Relaxed surfaces of YNi2Al3 (P6/mmm)

Miller indices refer to the conventional cell with roughly a = 9.0 Å, c = 4.0 Å. A slab's termination, or an adsorbate's site, needn't be the most stable one. Unless it was free, the lattice is the bulk crystal's, which may come from another functional.

A (10-10) slab (36 Al, 24 Ni and 12 Y atoms), relaxed in r2SCAN:
72
Lattice="8.0835 0 0 0 8.9795 0 0 0 30.853" pbc="T T F"
Al 0 2.235 7.772
Al 0 6.744 7.772
Ni 0 4.49 8.734
Y 1.971 0 8.977
Y 6.113 0 8.977
Ni 4.042 4.49 9.016
Al 2.04 3.15 9.154
Al 6.043 3.15 9.154
Al 2.04 5.829 9.154
Al 6.043 5.829 9.154
Ni 4.042 2.023 10.028
Ni 4.042 6.957 10.028
Ni 0 2.035 10.182
Ni 0 6.945 10.182
Al 4.042 0 11.501
Al 2.029 1.836 11.525
Al 6.054 1.836 11.525
Y 0 4.49 11.522
Y 4.042 4.49 11.529
Al 2.029 7.143 11.525
Al 6.054 7.143 11.525
Al 0 0 11.551
Ni 4.042 2.043 12.944
Ni 0 2.05 12.946
Ni 0 6.929 12.946
Ni 4.042 6.936 12.944
Al 2.021 3.155 13.841
Al 6.063 3.155 13.841
Al 2.021 5.824 13.841
Al 6.063 5.824 13.841
Y 2.016 0 14.122
Y 6.068 0 14.122
Ni 4.042 4.49 14.348
Ni 0 4.49 14.363
Al 0 2.242 15.421
Al 4.042 2.247 15.432
Al 0 6.737 15.421
Al 4.042 6.732 15.432
Ni 0 0 16.505
Ni 4.042 0 16.49
Y 2.026 4.49 16.731
Y 6.058 4.49 16.731
Al 2.021 1.335 17.012
Al 6.063 1.335 17.012
Al 2.021 7.645 17.012
Al 6.063 7.645 17.012
Ni 0 2.447 17.909
Ni 4.042 2.439 17.907
Ni 0 6.533 17.909
Ni 4.042 6.54 17.907
Y 0 0 19.324
Y 4.042 0 19.331
Al 2.013 2.653 19.328
Al 6.071 2.653 19.328
Al 4.042 4.49 19.302
Al 2.013 6.326 19.328
Al 6.071 6.326 19.328
Al 0 4.49 19.352
Ni 4.042 2.455 20.671
Ni 4.042 6.525 20.671
Ni 0 2.467 20.825
Ni 0 6.513 20.825
Al 2.001 1.34 21.699
Al 6.082 1.34 21.699
Al 2.001 7.64 21.699
Al 6.082 7.64 21.699
Ni 0 0 21.837
Y 2.071 4.49 21.876
Y 6.013 4.49 21.876
Ni 4.042 0 22.119
Al 4.042 2.254 23.08
Al 4.042 6.725 23.08

A (10-10) slab (18 Al, 12 Ni and 6 Y atoms), relaxed in r2SCAN with the first 12 atoms held:
36
Lattice="4.0417 0 0 0 8.9795 0 0 0 29.7771" pbc="T T F"
Ni 0 2.054 12.944
Ni 0 6.925 12.944
Al 2.021 3.156 13.848
Al 2.021 5.823 13.848
Y 2.021 0 14.13
Ni 0 4.49 14.351
Al 0 2.245 15.426
Al 0 6.735 15.426
Ni 0 0 16.502
Y 2.021 4.49 16.723
Al 2.021 1.333 17.005
Al 2.021 7.646 17.005
Al 0 2.246 7.779
Al 0 6.734 7.779
Y 2.021 0 8.842
Ni 0 4.49 8.808
Al 2.021 3.173 9.197
Al 2.021 5.806 9.197
Ni 0 2.032 10.175
Ni 0 6.947 10.175
Al 0 0 11.517
Al 2.021 1.828 11.524
Y 0 4.49 11.525
Al 2.021 7.151 11.524
Ni 0 2.439 17.906
Ni 0 6.54 17.906
Y 0 0 19.317
Al 2.021 2.662 19.302
Al 0 4.49 19.305
Al 2.021 6.318 19.302
Ni 0 2.469 20.837
Ni 0 6.511 20.837
Al 2.021 1.331 21.636
Al 2.021 7.649 21.636
Y 2.021 4.49 21.722
Ni 0 0 21.891

A (11-20) slab (54 Al, 36 Ni and 18 Y atoms), relaxed in r2SCAN with the first 40 atoms held:
108
Lattice="8.0835 0 0 0 15.553 0 0 0 28.7693" pbc="T T F"
Al 2.021 2.31 12.14
Al 6.063 2.31 12.14
Al 2.021 13.243 12.14
Al 6.063 13.243 12.14
Al 2.021 7.776 12.629
Al 6.063 7.776 12.629
Ni 0 6.37 12.86
Ni 4.042 6.37 12.86
Ni 0 9.183 12.86
Ni 4.042 9.183 12.86
Al 0 3.888 13.051
Al 4.042 3.888 13.051
Al 0 11.665 13.051
Al 4.042 11.665 13.051
Ni 0 1.406 13.242
Ni 4.042 1.406 13.242
Ni 0 14.147 13.242
Ni 4.042 14.147 13.242
Al 2.021 0 13.473
Al 6.063 0 13.473
Al 2.021 5.467 13.963
Al 6.063 5.467 13.963
Al 2.021 10.086 13.963
Al 6.063 10.086 13.963
Al 0 0 15.296
Al 4.042 0 15.296
Y 2.021 2.592 15.296
Y 6.063 2.592 15.296
Ni 0 4.964 15.296
Ni 4.042 4.964 15.296
Y 0 7.776 15.296
Y 4.042 7.776 15.296
Ni 0 10.589 15.296
Ni 4.042 10.589 15.296
Y 2.021 12.961 15.296
Y 6.063 12.961 15.296
Al 2.021 5.467 16.63
Al 6.063 5.467 16.63
Al 2.021 10.086 16.63
Al 6.063 10.086 16.63
Al 6.063 5.406 7.806
Al 2.021 10.147 7.806
Al 6.063 0.012 8.144
Al 2.021 15.541 8.144
Ni 0.003 1.342 8.487
Ni 4.039 1.342 8.487
Ni 4.045 14.211 8.487
Ni 8.081 14.211 8.487
Al 0.055 3.994 8.715
Al 3.986 3.994 8.715
Al 2.021 7.632 8.721
Al 6.063 7.921 8.721
Al 4.097 11.559 8.715
Al 8.028 11.559 8.715
Ni 4.129 6.441 8.77
Ni 7.996 6.441 8.77
Ni 0.088 9.112 8.77
Ni 3.954 9.112 8.77
Al 2.021 2.337 9.436
Al 6.063 2.396 9.391
Al 2.021 13.157 9.391
Al 6.063 13.216 9.436
Y 0 0 10.785
Y 4.042 0 10.785
Ni 4.047 2.812 10.824
Ni 8.079 2.812 10.824
Y 2.021 5.245 10.786
Al 0 7.776 10.807
Al 4.042 7.776 10.807
Y 6.063 10.308 10.786
Ni 0.005 12.741 10.824
Ni 4.037 12.741 10.824
Y 6.063 5.229 10.856
Y 2.021 10.324 10.856
Al 2.021 0.013 17.136
Al 6.063 15.54 17.136
Ni 0.012 1.367 17.409
Ni 4.03 1.367 17.409
Ni 4.053 14.186 17.409
Ni 8.072 14.186 17.409
Al 0.019 3.859 17.484
Al 4.022 3.859 17.484
Al 4.061 11.694 17.484
Al 8.064 11.694 17.484
Ni -0.001 6.306 17.791
Ni 4.042 6.306 17.791
Ni 0.001 9.247 17.791
Ni 4.041 9.247 17.791
Al 2.021 7.769 17.958
Al 6.063 7.784 17.958
Al 6.063 2.303 18.384
Al 2.021 13.25 18.384
Al 2.021 2.259 18.587
Al 6.063 13.294 18.587
Ni 4.115 2.855 19.685
Ni 8.01 2.855 19.685
Y 6.063 5.163 19.736
Y 2.021 10.39 19.736
Ni 0.073 12.698 19.685
Ni 3.968 12.698 19.685
Y 2.021 5.118 19.751
Al 0 7.776 19.764
Al 4.042 7.776 19.764
Y 6.063 10.435 19.751
Y 0 0 19.916
Y 4.042 0 19.916
Al 6.063 2.293 20.991
Al 2.021 13.26 20.991

A (30-31) slab (45 Al, 30 Ni and 15 Y atoms), relaxed in r2SCAN with the first 26 atoms held:
90
Lattice="8.9795 0 0 4.4898 14.4047 0 0 0 26.0245" pbc="T T F"
Ni 2.436 2.643 11.016
Ni 6.544 2.643 11.016
Al 7.646 9.752 11.161
Al 10.313 9.752 11.161
Ni 8.98 11.725 11.829
Al 4.49 6.804 12.014
Y 8.98 6.804 12.014
Ni 8.98 1.884 12.199
Al 1.333 3.856 12.867
Al 7.646 3.856 12.867
Ni 6.544 10.966 13.012
Ni 11.415 10.966 13.012
Al 2.245 1.303 13.105
Al 6.735 1.303 13.105
Y 4.49 3.704 13.105
Al 2.667 8.505 13.105
Al 6.313 8.505 13.105
Y 4.49 13.307 13.105
Ni 2.436 6.045 13.198
Ni 6.544 6.045 13.198
Al 7.646 13.154 13.343
Al 10.313 13.154 13.343
Ni 4.49 0.722 14.011
Al 4.49 10.206 14.196
Y 8.98 10.206 14.196
Ni 8.98 5.286 14.381
Y 4.49 14.396 7.729
Al 8.979 14.298 7.982
Ni 4.49 9.504 8.221
Al 5.851 11.479 8.43
Al 12.109 11.479 8.43
Al 2.614 1.733 8.665
Al 6.366 1.733 8.666
Ni 2.511 4.198 8.792
Ni 6.469 4.198 8.792
Y 4.49 6.5 8.783
Al 6.744 8.888 8.761
Al 11.214 8.888 8.76
Y 8.98 11.349 8.818
Ni 6.889 13.615 8.822
Ni 11.07 13.615 8.822
Al 7.641 6.321 8.922
Al 10.318 6.321 8.922
Ni 8.979 8.318 9.566
Y 8.979 3.431 9.652
Al 4.49 3.341 9.882
Ni 4.49 12.918 9.967
Al 1.338 0.482 10.658
Al 7.642 0.481 10.658
Ni 2.438 7.562 10.849
Ni 6.542 7.562 10.849
Al 2.661 5.109 10.945
Al 6.319 5.109 10.945
Y 4.49 9.917 10.906
Al 6.727 12.318 10.927
Al 11.233 12.318 10.927
Y 4.49 0.354 11.013
Al 7.66 7.264 15.068
Al 10.299 7.264 15.068
Al 2.267 4.71 15.247
Al 6.713 4.71 15.246
Ni 6.593 14.356 15.178
Ni 11.366 14.356 15.178
Y 8.98 2.359 15.298
Y 4.49 7.085 15.304
Al 6.335 11.898 15.265
Al 11.624 11.898 15.265
Ni 6.541 9.451 15.371
Ni 11.419 9.451 15.371
Al 5.813 2.122 15.55
Al 3.166 2.121 15.551
Ni 4.49 4.087 16.232
Al 4.49 13.647 16.245
Y 8.979 13.597 16.618
Ni 8.979 8.698 16.66
Ni 2.058 3.361 17.24
Ni 6.92 3.361 17.24
Al 7.636 10.712 17.302
Al 10.324 10.711 17.302
Y 8.979 5.477 17.385
Y 4.49 10.49 17.413
Ni 6.449 12.86 17.407
Ni 11.51 12.86 17.407
Al 1.731 0.916 17.484
Al 7.248 0.916 17.483
Al 6.761 8.107 17.458
Al 11.198 8.107 17.457
Al 3.117 5.488 17.745
Al 5.862 5.489 17.745
Ni 4.49 7.47 17.974

A (0001) slab (27 Al, 18 Ni and 9 Y atoms), relaxed in r2SCAN with the first 18 atoms held:
54
Lattice="8.9795 0 0 -4.4898 7.7765 0 0 0 25.4044" pbc="T T F"
Y 0 0 11.692
Al 4.49 0 11.692
Ni 2.436 1.406 11.692
Ni 6.544 1.406 11.692
Ni 0 2.812 11.692
Al -2.245 3.888 11.692
Al 2.245 3.888 11.692
Ni 4.49 4.964 11.692
Ni -2.054 6.37 11.692
Ni 2.054 6.37 11.692
Al 2.667 0 13.713
Al 6.313 0 13.713
Al -1.333 2.31 13.713
Al 1.333 2.31 13.713
Y 4.49 2.592 13.713
Y 0 5.184 13.713
Al -3.156 5.467 13.713
Al 3.156 5.467 13.713
Y 0 0 7.534
Al 4.49 0 7.593
Al -2.245 3.888 7.593
Al 2.245 3.888 7.593
Ni 2.449 1.414 7.753
Ni 6.53 1.414 7.753
Ni 0 2.828 7.753
Ni 4.49 4.948 7.753
Ni -2.041 6.362 7.753
Ni 2.041 6.362 7.753
Y 4.49 2.592 9.638
Y 0 5.184 9.638
Al 2.655 0 9.687
Al 6.324 0 9.687
Al -1.328 2.299 9.687
Al 1.328 2.299 9.687
Al -3.162 5.477 9.687
Al 3.162 5.477 9.687
Al 4.49 0 15.714
Ni 2.432 1.404 15.745
Ni 6.547 1.404 15.745
Ni 0 2.809 15.745
Al -2.245 3.888 15.714
Al 2.245 3.888 15.714
Ni 4.49 4.968 15.745
Ni -2.057 6.372 15.745
Ni 2.057 6.372 15.745
Y 0 0 15.799
Y 4.49 2.592 17.621
Y 0 5.184 17.621
Al 2.739 0 17.78
Al 6.241 0 17.78
Al -1.369 2.372 17.78
Al 1.369 2.372 17.78
Al -3.12 5.404 17.78
Al 3.12 5.404 17.78

A (20-21) slab (36 Al, 24 Ni and 12 Y atoms), relaxed in r2SCAN with the first 29 atoms held:
72
Lattice="8.9795 0 0 4.4898 11.2168 0 0 0 26.1207" pbc="T T F"
Y 8.98 0.775 10.998
Al 3.156 0.579 11.202
Al 5.823 0.579 11.202
Al 2.245 3.13 11.465
Al 6.735 3.13 11.465
Al 4.49 8.738 11.465
Y 8.98 8.738 11.465
Al 7.646 5.681 11.729
Al 10.313 5.681 11.729
Y 4.49 5.485 11.932
Ni 4.49 2.384 12.241
Ni 6.544 7.763 12.479
Ni 11.415 7.763 12.479
Al 6.313 10.195 12.867
Al 11.646 10.195 12.867
Ni 2.054 1.409 13.254
Ni 6.925 1.409 13.254
Ni 8.98 6.788 13.492
Y 8.98 3.688 13.801
Al 3.156 3.492 14.004
Al 5.823 3.492 14.004
Y 4.49 0.434 14.268
Al 8.98 0.434 14.268
Al 6.735 6.042 14.268
Al 11.224 6.042 14.268
Al 7.646 8.593 14.531
Al 10.313 8.593 14.531
Y 4.49 8.397 14.735
Ni 4.49 5.297 15.043
Ni 6.411 6.914 7.87
Ni 11.546 6.913 7.869
Ni 8.979 0.909 8.271
Al 7.648 8.879 8.344
Al 10.311 8.879 8.344
Y 4.49 9.071 8.252
Y 8.979 5.895 8.573
Al 2.26 0.219 8.681
Al 6.719 0.218 8.682
Al 4.489 5.744 8.726
Al 1.358 2.814 8.876
Al 7.62 2.813 8.876
Y 4.49 2.646 9.212
Ni 8.979 10.709 9.362
Ni 2.426 4.834 9.629
Ni 6.551 4.833 9.629
Al 6.328 7.286 10.122
Al 11.631 7.286 10.122
Ni 6.544 9.719 10.462
Ni 11.414 9.718 10.461
Ni 8.98 3.918 10.638
Ni 6.55 10.683 15.25
Ni 11.409 10.683 15.25
Al 1.884 1.874 15.625
Al 7.096 1.874 15.625
Ni 2.1 4.33 16.042
Ni 6.88 4.33 16.042
Ni 8.98 9.694 16.361
Y 8.98 6.584 16.536
Al 8.98 3.28 16.821
Al 3.131 6.363 16.892
Al 5.849 6.363 16.892
Al 6.736 8.99 17.043
Al 11.225 8.99 17.043
Al 3.158 0.299 17.411
Al 5.822 0.299 17.411
Y 4.49 3.32 17.378
Y 8.98 0.092 17.483
Ni 4.49 8.253 17.494
Ni 1.95 2.322 17.912
Ni 7.03 2.322 17.912
Al 7.469 4.624 18.453
Al 10.491 4.623 18.454

A (21-30) slab (36 Al, 24 Ni and 12 Y atoms), relaxed in r2SCAN with the first 27 atoms held:
72
Lattice="4.0417 0 0 0 23.7576 0 0 0 26.7751" pbc="T T F"
Ni 0 23.613 11.403
Al 2.021 19.49 11.462
Y 2.021 11.879 11.569
Al 2.021 3.713 11.783
Al 0 9.333 12.059
Al 0 21.212 12.059
Al 2.021 14.954 12.335
Y 2.021 6.788 12.549
Ni 0 18.811 12.715
Al 2.021 22.935 12.656
Ni 0 4.459 12.997
Ni 0 16.049 13.247
Al 2.021 17.474 13.208
Y 0 1.697 13.528
Al 0 13.576 13.528
Al 2.021 9.678 13.849
Ni 0 11.102 13.81
Ni 0 22.693 14.06
Ni 0 8.341 14.342
Al 2.021 4.217 14.401
Y 2.021 20.364 14.508
Al 2.021 12.198 14.722
Al 0 5.939 14.998
Al 0 17.818 14.998
Al 2.021 23.439 15.274
Y 2.021 15.273 15.488
Al 2.021 7.662 15.595
Y 0 8.534 7.77
Al 0 20.348 7.842
Al 2.021 16.444 7.971
Ni 0 17.801 8.072
Ni 0 5.679 8.382
Al 2.021 10.93 8.482
Ni 0 15.192 8.555
Y 2.021 3.472 8.682
Al 2.021 18.972 8.806
Al 0 0.886 9.151
Al 0 12.694 9.233
Al 2.021 6.511 9.28
Y 2.021 22.117 9.537
Al 2.021 14.397 9.654
Ni 0 10.336 9.77
Ni 0 19.727 10.129
Ni 0 7.604 10.31
Al 2.021 8.996 10.294
Y 0 16.963 10.572
Al 0 5.134 10.656
Ni 0 2.672 10.829
Al 2.021 1.201 10.907
Ni 0 14.192 11.127
Ni 0 3.589 15.671
Ni 0 12.939 15.932
Al 2.021 2.187 16.125
Ni 0 0.73 16.22
Al 0 22.012 16.372
Y 0 10.171 16.461
Ni 0 19.544 16.841
Al 2.021 18.174 16.879
Ni 0 7.391 17.073
Ni 0 16.842 17.349
Y 2.021 5.061 17.395
Al 2.021 12.753 17.395
Al 0 14.443 17.817
Al 2.021 20.666 17.761
Al 0 2.527 17.895
Al 2.021 8.169 18.207
Al 2.021 16.081 18.419
Y 2.021 23.687 18.357
Ni 0 11.93 18.478
Ni 0 21.587 18.632
Ni 0 9.361 18.897
Al 2.021 10.703 19.094

A (21-31) slab (45 Al, 30 Ni and 15 Y atoms), relaxed in r2SCAN with the first 31 atoms held:
90
Lattice="9.8472 0 0 -0.7763 12.057 0 0 0 26.9139" pbc="T T F"
Ni 5.539 5.776 11.343
Al 9.461 0.337 11.614
Al 7.412 4.225 11.873
Al 7.024 10.253 11.873
Al 5.363 8.113 12.133
Ni 9.285 2.674 12.404
Al 0.056 5.061 12.579
Ni 1.097 7.304 12.632
Y 6.583 1.145 12.666
Ni 1.659 1.003 12.834
Al 2.931 8.949 12.839
Y 3.318 5.633 13.062
Al 2.93 11.662 13.062
Al 3.704 2.317 13.285
Ni 4.977 10.264 13.29
Ni 5.539 3.962 13.492
Al 6.579 6.205 13.545
Y 0.053 10.122 13.458
Ni 7.198 8.593 13.72
Al 1.272 3.153 13.991
Al 9.459 1.013 14.251
Al 9.071 7.041 14.251
Al 7.022 10.929 14.51
Ni 1.097 5.49 14.781
Y 8.241 3.961 15.043
Al 1.715 7.878 14.957
Ni 2.756 10.121 15.009
Ni 3.318 3.819 15.211
Al 4.59 11.766 15.216
Al 5.365 2.421 15.439
Y 4.977 8.45 15.439
Al 5.848 11.538 7.786
Ni 5.332 9.159 7.876
Ni 7.696 1.671 8.028
Al 9.48 3.322 8.025
Y 2.576 7.788 8.089
Y 0.044 0.042 8.254
Al 9.437 6.047 8.322
Ni 7.443 7.49 8.271
Al -0.33 8.773 8.45
Ni 1.61 4.67 8.581
Al 3.256 0.553 8.732
Y 6.63 4.512 8.745
Ni 1.418 10.394 8.833
Ni 3.865 2.938 9.029
Al 7.113 9.639 9.252
Al 5.746 1.412 9.508
Al 5.37 7.392 9.499
Al 3.686 5.273 9.678
Ni 6.89 11.931 10.021
Al 8.271 2.26 10.215
Y 4.172 10.362 10.218
Ni 9.259 4.498 10.277
Al 1.267 6.138 10.447
Ni 9.078 10.292 10.442
Y 1.675 2.83 10.622
Al 1.24 8.857 10.732
Ni 3.308 7.458 10.878
Al 1.283 11.588 10.905
Y 8.23 7.303 11.044
Ni 3.894 1.138 11.119
Al 4.911 3.397 11.161
Ni 7.412 0.968 15.737
Al 5.368 5.136 15.661
Y 2.449 0.868 15.781
Ni 7.189 6.782 15.874
Al 8.209 9.025 15.906
Ni 8.814 11.42 16.117
Al 2.944 5.981 16.338
Al 1.277 3.834 16.579
Al 0.886 9.899 16.587
Al 9.43 1.676 16.956
Ni 2.669 8.323 17.18
Ni 5.232 0.926 17.368
Y 0.016 6.766 17.431
Al 3.378 10.725 17.37
Al 7.023 2.508 17.671
Ni 5.042 6.54 17.652
Al 7.096 5.229 17.804
Ni 9.097 3.857 17.959
Y 6.629 11.246 17.976
Y 4.102 3.683 18.14
Al 7.042 8.003 18.111
Ni 8.834 9.656 18.087
Ni 1.428 2.21 18.41
Al 0.051 11.836 18.362
Al 4.569 8.706 18.575
Al 3.297 0.835 18.712
Al 2.927 6.579 18.886
Al 1.224 4.454 19.201

A (11-21) slab (36 Al, 24 Ni and 12 Y atoms), relaxed in r2SCAN with the first 26 atoms held:
72
Lattice="9.8472 0 0 -2.4352 9.5413 0 0 0 26.551" pbc="T T F"
Al 3.704 1.004 11.674
Al 0.056 3.837 11.674
Al 5.363 6.904 12.001
Ni 5.539 2.546 12.283
Y 3.318 4.271 12.283
Ni 1.097 5.996 12.283
Al 7.024 9.042 12.283
Al 1.272 1.638 12.566
Al 6.579 4.705 12.893
Al 2.931 7.538 12.893
Ni 7.198 6.973 13.658
Ni 4.977 8.699 13.658
Al 5.365 0.568 13.785
Y 8.241 2.158 13.785
Al -0.776 5.339 13.785
Y 0.053 8.519 13.785
Ni 3.318 1.979 13.913
Ni 1.097 3.704 13.913
Al 5.363 3.139 14.678
Al 1.715 5.973 14.678
Al 7.022 9.04 15.005
Al 1.271 1.636 15.287
Ni 7.198 4.681 15.287
Y 4.977 6.406 15.287
Ni 2.756 8.132 15.287
Al 2.931 3.773 15.57
Al 5.761 1.071 7.842
Ni 4.004 2.79 7.795
Ni 1.713 4.569 7.795
Al -0.387 5.847 7.842
Y 6.648 4.336 7.958
Y 2.557 7.513 7.958
Ni 7.448 7.224 8.094
Ni 5.158 9.003 8.094
Al 8.261 1.745 8.631
Al -0.352 8.436 8.631
Al 3.717 4.785 8.997
Y 1.658 2.134 9.1
Ni 3.873 0.402 9.248
Ni -0.568 3.852 9.248
Al 5.368 6.91 9.289
Al 7.065 9.094 9.545
Al 4.936 2.565 9.928
Al 1.265 5.418 9.928
Ni 5.56 4.833 10.645
Ni 3.308 6.582 10.645
Y 6.607 0.016 10.776
Al 7.43 3.186 10.805
Y -1.619 6.405 10.776
Al 1.25 7.987 10.805
Ni 9.328 1.586 10.887
Ni -0.77 9.431 10.887
Al 7.041 0.086 15.902
Al -1.658 6.844 15.902
Ni 9.121 1.261 16.677
Al 7.054 2.707 16.732
Al 0.879 7.504 16.732
Ni -1.034 9.15 16.677
Y 4.171 1.094 16.79
Y 0.028 4.312 16.79
Ni 5.025 4.041 16.932
Ni 2.673 5.868 16.932
Al 7.072 5.206 17.837
Al 3.296 8.14 17.837
Ni 6.897 0.702 18.149
Al 1.306 1.681 18.061
Ni -1.026 6.856 18.149
Al 2.947 3.794 18.181
Al 4.582 5.898 18.409
Y 6.596 8.491 18.395
Al 8.578 2.217 18.851
Al 0.026 8.859 18.851
